Relaxed surfaces of AlCuPt4 (P21/m)

Miller indices refer to the conventional cell with roughly a = 4.6 Å, b = 5.6 Å, c = 13.4 Å, beta = 86.5°. A slab's termination, or an adsorbate's site, needn't be the most stable one. Unless it was free, the lattice is the bulk crystal's, which may come from another functional.

A (001) slab (4 Al, 4 Cu and 16 Pt atoms), relaxed in RPBE:
24
Lattice="4.6917 0 0 0 5.6522 0 0 0 25.3498" pbc="T T F"
Pt 1.507 1.413 7.104
Pt 1.493 4.239 7.136
Pt 3.83 0.01 7.156
Pt 3.83 2.816 7.156
Al 3.062 1.413 9.25
Cu 3.075 4.239 9.303
Pt 0.722 0.002 9.494
Pt 0.722 2.825 9.494
Pt 2.653 0.01 11.543
Pt 2.653 2.816 11.543
Cu 0.29 1.413 11.645
Al 0.269 4.239 11.605
Al 2.088 1.413 13.745
Cu 2.067 4.239 13.705
Pt 4.396 2.836 13.807
Pt 4.396 5.642 13.807
Pt 1.635 2.828 15.856
Pt 1.635 5.651 15.856
Cu 3.973 1.413 16.047
Al 3.987 4.239 16.1
Pt 0.864 1.413 18.214
Pt 3.218 2.836 18.194
Pt 0.85 4.239 18.246
Pt 3.218 5.642 18.194

A (001) slab with O added as an adsorbate (8 Al, 8 Cu, 1 O and 32 Pt atoms), relaxed in RPBE with the first 32 atoms held:
49
Lattice="4.6917 5.6522 0 -4.6917 5.6522 0 0 0 25.3498" pbc="T T F"
Pt -0.861 2.816 5.906
Pt -3.199 4.239 5.886
Pt 1.493 4.239 5.886
Pt -0.861 5.662 5.906
Pt 3.83 5.662 5.906
Pt -3.185 7.065 5.854
Pt 1.507 7.065 5.854
Pt -0.861 8.468 5.906
Al -1.63 7.065 8
Al 3.062 7.065 8
Cu -1.617 4.239 8.053
Cu 3.075 4.239 8.053
Pt 0.722 2.825 8.244
Pt -3.97 5.654 8.244
Pt 0.722 5.654 8.244
Pt 0.722 8.477 8.244
Pt -2.039 2.816 10.293
Pt -2.039 5.662 10.293
Pt 2.653 5.662 10.293
Pt -2.039 8.468 10.293
Cu 0.29 1.413 10.395
Al 0.269 4.239 10.355
Cu 0.29 7.065 10.395
Al 0.269 9.891 10.355
Cu -2.624 4.239 12.455
Cu 2.067 4.239 12.455
Al -2.603 7.065 12.495
Al 2.088 7.065 12.495
Pt -0.296 2.836 12.557
Pt -0.296 5.642 12.557
Pt 4.396 5.642 12.557
Pt -0.296 8.488 12.557
Pt 1.642 2.817 14.622
Pt -3.062 5.663 14.615
Pt 1.698 5.651 14.631
Pt 1.628 8.51 14.634
Cu -0.701 1.428 14.807
Al -0.693 4.26 14.826
Cu -0.697 7.052 14.786
Al -0.677 9.893 14.845
Pt -1.432 2.882 16.945
Pt -1.401 5.651 16.949
Pt -1.425 8.46 16.937
Pt 0.934 1.504 17.031
Pt 0.909 4.249 16.985
Pt 3.244 5.653 16.959
Pt 0.918 7.073 16.969
Pt 0.93 9.816 17.104
O -4.525 5.692 18.277

A (001) slab with O added as an adsorbate (8 Al, 8 Cu, 1 O and 32 Pt atoms), relaxed in RPBE with the first 32 atoms held:
49
Lattice="4.6917 5.6522 0 -4.6917 5.6522 0 0 0 25.3498" pbc="T T F"
Pt -0.861 2.816 5.906
Pt -3.199 4.239 5.886
Pt 1.493 4.239 5.886
Pt -0.861 5.662 5.906
Pt 3.83 5.662 5.906
Pt -3.185 7.065 5.854
Pt 1.507 7.065 5.854
Pt -0.861 8.468 5.906
Al -1.63 7.065 8
Al 3.062 7.065 8
Cu -1.617 4.239 8.053
Cu 3.075 4.239 8.053
Pt 0.722 2.825 8.244
Pt -3.97 5.654 8.244
Pt 0.722 5.654 8.244
Pt 0.722 8.477 8.244
Pt -2.039 2.816 10.293
Pt -2.039 5.662 10.293
Pt 2.653 5.662 10.293
Pt -2.039 8.468 10.293
Cu 0.29 1.413 10.395
Al 0.269 4.239 10.355
Cu 0.29 7.065 10.395
Al 0.269 9.891 10.355
Cu -2.624 4.239 12.455
Cu 2.067 4.239 12.455
Al -2.603 7.065 12.495
Al 2.088 7.065 12.495
Pt -0.296 2.836 12.557
Pt -0.296 5.642 12.557
Pt 4.396 5.642 12.557
Pt -0.296 8.488 12.557
Pt 1.623 2.857 14.634
Pt -3.011 5.663 14.579
Pt 1.671 5.661 14.603
Pt 1.634 8.474 14.614
Cu -0.705 1.369 14.819
Al -0.655 4.267 14.835
Cu -0.688 7.074 14.792
Al -0.709 9.915 14.838
Pt -1.419 2.901 16.91
Pt -1.423 5.656 16.916
Pt -1.414 8.48 16.924
Pt 0.909 1.421 16.952
Pt 0.878 9.949 16.957
Pt 3.3 5.702 17.119
Pt 0.911 7.185 17.052
Pt 0.892 4.127 17.181
O 1.59 5.706 18.286
